Relaxed structures: Im-3m Ta(110) on I41/a BaAu2O4(110)

12 cells of Ta(110) on 2 of BaAu2O4(110), with [1-10] along [1-10]; the film is strained by +4.1% and −2.5% in the plane and −1.1% along its normal. The learned potential PET-MAD placed the film on the substrate, for up to three pairs of terminations. DFT then relaxed up to 6 Å on each side of the interface, with the rest of the substrate held and the rest of the film rigid, and the same atoms of each slab alone.

The interface (Au32Ba16O64Ta60), relaxed in r2SCAN+rVV10:
172
Lattice="6.0173 6.8096 0 -7.7062 6.8096 0 0 0 43.2" pbc="T T F"
Au -3.743 5.536 7.403
Au 3.119 5.536 7.403
O -2.94 7.416 7.506
O 3.922 7.416 7.506
O -3.2 3.666 7.635
O -4.045 10.476 7.635
Ba -0.747 3.21 8.033
Ba -1.591 10.02 8.033
O -5.35 4.972 8.51
O 1.512 4.972 8.51
O -0.913 5.922 8.686
O -1.758 12.731 8.686
Au -6.052 6.715 9.262
Au 0.81 6.715 9.262
Au -2.561 6.786 9.41
Au 4.301 6.786 9.41
O 0.833 1.652 9.816
O -0.011 8.461 9.816
O -4.341 7.506 10.034
O 2.521 7.506 10.034
Ba 2.927 3.365 10.285
Ba 2.083 10.174 10.285
O -1.134 3.297 10.753
O -1.978 10.106 10.753
O -2.459 5.716 11.118
O 4.402 5.716 11.118
Au -0.221 1.679 11.532
Au -1.065 8.489 11.532
Au -0.637 5.074 11.577
Au -1.482 11.883 11.577
O 1.195 4.465 12.111
O 0.35 11.274 12.111
O -6.995 6.878 12.305
O -0.133 6.878 12.305
Ba -4.275 6.81 12.677
Ba 2.586 6.81 12.677
O -4.699 9.487 13.063
O 2.162 9.487 13.063
O -1.312 1.673 13.224
O -2.156 8.483 13.224
Au -2.138 3.405 13.813
Au 1.293 3.405 13.813
Au -2.982 10.214 13.813
Au 0.449 10.214 13.813
O -2.964 5.136 14.403
O 3.898 5.136 14.403
O -0.42 4.132 14.564
O -1.265 10.942 14.564
Ba 0 0 14.949
Ba -0.844 6.81 14.949
O -4.997 6.718 15.335
O 1.865 6.718 15.335
O 1.4 2.309 15.495
O 0.555 9.119 15.495
Au -4.064 5.107 16.085
Au 2.798 5.107 16.085
Au -4.486 8.512 16.085
Au 2.375 8.512 16.085
O -2.666 7.905 16.675
O 4.195 7.905 16.675
O -3.132 3.496 16.835
O -3.976 10.306 16.835
Ba -0.422 3.405 17.221
Ba -1.267 10.214 17.221
O -0.846 6.082 17.607
O -1.691 12.892 17.607
O -5.165 5.078 17.767
O 1.697 5.078 17.767
Au -5.991 6.81 18.357
Au -2.56 6.81 18.357
Au 0.871 6.81 18.357
Au 4.302 6.81 18.357
O 0.889 1.731 18.947
O 0.045 8.541 18.947
O -4.273 7.537 19.107
O 2.588 7.537 19.107
Ba 2.912 3.345 19.529
Ba -3.861 3.42 19.593
O 4.355 5.598 19.948
O -2.101 10.003 19.871
O -2.385 5.681 20.014
O -1.166 3.255 20.085
Au -1.5 11.792 20.518
Au -1.053 8.472 20.569
Au -0.191 1.606 20.664
Au -0.565 5.046 20.702
O -6.84 6.785 21.063
O 0.253 11.225 21.136
O 0.033 6.909 21.264
O 1.167 4.425 21.45
Ba 2.748 6.553 21.61
Ba -4.152 6.664 21.613
O -2.188 8.45 22.218
O -1.289 1.203 22.37
O -3.605 4.122 22.496
O -5.505 8.822 23.019
Au -2.401 10.235 23.155
Ba -7.011 6.62 23.532
Ba -0.329 7.461 23.629
Au 0.957 3.511 23.738
Au 0.878 10.601 23.746
Au -2.174 4.292 23.831
Au 4.13 8.328 24.479
O -2.759 11.765 24.473
Au -4.295 9.197 24.748
O -0.511 4.587 25.014
O -0.458 10.324 25.364
O 1.59 5.666 25.602
O -4.934 6.177 25.553
O -1.92 6.792 25.61
O 1.545 8.473 25.593
O 0.554 1.333 25.705
Ta -2.526 11.136 26.332
Ta -0.226 3.108 26.419
Ta -3.094 2.873 26.638
Ta 2.327 4.024 26.64
Ta -3.241 5.607 26.616
Ta -0.22 6.005 26.678
Ta 2.564 6.976 26.683
Ta 5.344 7.018 26.817
Ta -5.502 7.755 26.802
Ta -2.711 8.332 26.762
Ta 0.051 8.933 26.847
Ta 0.081 11.708 26.831
Ta -1.681 4.422 28.851
Ta 3.849 5.547 28.897
Ta 4.128 8.406 28.948
Ta 0.887 2.164 29.034
Ta 1.085 4.978 29.003
Ta -1.488 7.241 29.042
Ta -4.067 9.522 28.982
Ta -1.305 10.081 29.012
Ta 1.546 10.643 28.991
Ta -4.257 6.662 29.061
Ta 1.335 7.813 29.055
Ta -1.062 12.921 29.083
Ta -0.413 3.284 31.275
Ta 2.376 3.851 31.275
Ta -2.982 5.554 31.275
Ta -0.193 6.121 31.275
Ta 2.596 6.689 31.275
Ta 5.384 7.256 31.275
Ta -5.55 7.824 31.275
Ta -2.762 8.391 31.275
Ta 0.027 8.959 31.275
Ta 2.816 9.526 31.275
Ta -2.542 11.229 31.275
Ta 0.247 11.796 31.275
Ta 0.874 2.152 33.615
Ta -1.695 4.422 33.615
Ta 1.094 4.99 33.615
Ta 3.883 5.557 33.615
Ta -4.263 6.692 33.615
Ta -1.475 7.26 33.615
Ta 1.314 7.827 33.615
Ta 4.103 8.395 33.615
Ta -4.043 9.53 33.615
Ta -1.255 10.097 33.615
Ta 1.534 10.665 33.615
Ta -1.035 12.934 33.615
Ta -0.408 3.291 35.786
Ta 2.381 3.859 35.786
Ta -2.977 5.561 35.786
Ta -0.188 6.128 35.786
Ta 2.601 6.696 35.786
Ta 5.389 7.263 35.786
Ta -5.546 7.831 35.786
Ta -2.757 8.398 35.786
Ta 0.032 8.966 35.786
Ta 2.821 9.533 35.786
Ta -2.537 11.236 35.786
Ta 0.252 11.803 35.786

The strained slab of Im-3m Ta(110) alone (Ta60), relaxed in r2SCAN+rVV10:
60
Lattice="6.0173 6.8096 0 -7.7062 6.8096 0 0 0 22.4" pbc="T T F"
Ta -0.403 3.277 6.719
Ta 2.386 3.844 6.719
Ta -2.971 5.547 6.719
Ta -0.183 6.114 6.719
Ta 2.606 6.681 6.719
Ta 5.395 7.249 6.719
Ta -5.54 7.816 6.719
Ta -2.751 8.384 6.719
Ta 0.037 8.951 6.719
Ta 2.826 9.519 6.719
Ta -2.532 11.221 6.719
Ta 0.257 11.789 6.719
Ta 0.881 2.141 8.911
Ta -1.687 4.411 8.911
Ta 1.101 4.979 8.911
Ta 3.89 5.546 8.911
Ta -4.256 6.681 8.911
Ta -1.467 7.249 8.911
Ta 1.321 7.816 8.911
Ta 4.11 8.383 8.911
Ta -4.036 9.518 8.911
Ta -1.247 10.086 8.911
Ta 1.541 10.653 8.912
Ta -1.027 12.923 8.911
Ta -0.403 3.276 11.201
Ta 2.385 3.844 11.201
Ta -2.972 5.546 11.201
Ta -0.183 6.113 11.201
Ta 2.605 6.681 11.201
Ta 5.394 7.248 11.201
Ta -5.541 7.816 11.201
Ta -2.752 8.383 11.201
Ta 0.037 8.951 11.201
Ta 2.825 9.518 11.201
Ta -2.532 11.221 11.201
Ta 0.257 11.788 11.201
Ta 0.884 2.145 13.54
Ta -1.685 4.415 13.54
Ta 1.104 4.982 13.54
Ta 3.893 5.549 13.54
Ta -4.254 6.684 13.54
Ta -1.465 7.252 13.54
Ta 1.324 7.819 13.54
Ta 4.113 8.387 13.54
Ta -4.034 9.522 13.54
Ta -1.245 10.089 13.54
Ta 1.544 10.657 13.54
Ta -1.025 12.926 13.54
Ta -0.398 3.283 15.712
Ta 2.39 3.851 15.712
Ta -2.967 5.553 15.712
Ta -0.178 6.121 15.712
Ta 2.61 6.688 15.712
Ta 5.399 7.255 15.712
Ta -5.536 7.823 15.712
Ta -2.747 8.39 15.712
Ta 0.042 8.958 15.712
Ta 2.83 9.525 15.712
Ta -2.527 11.228 15.712
Ta 0.261 11.795 15.712
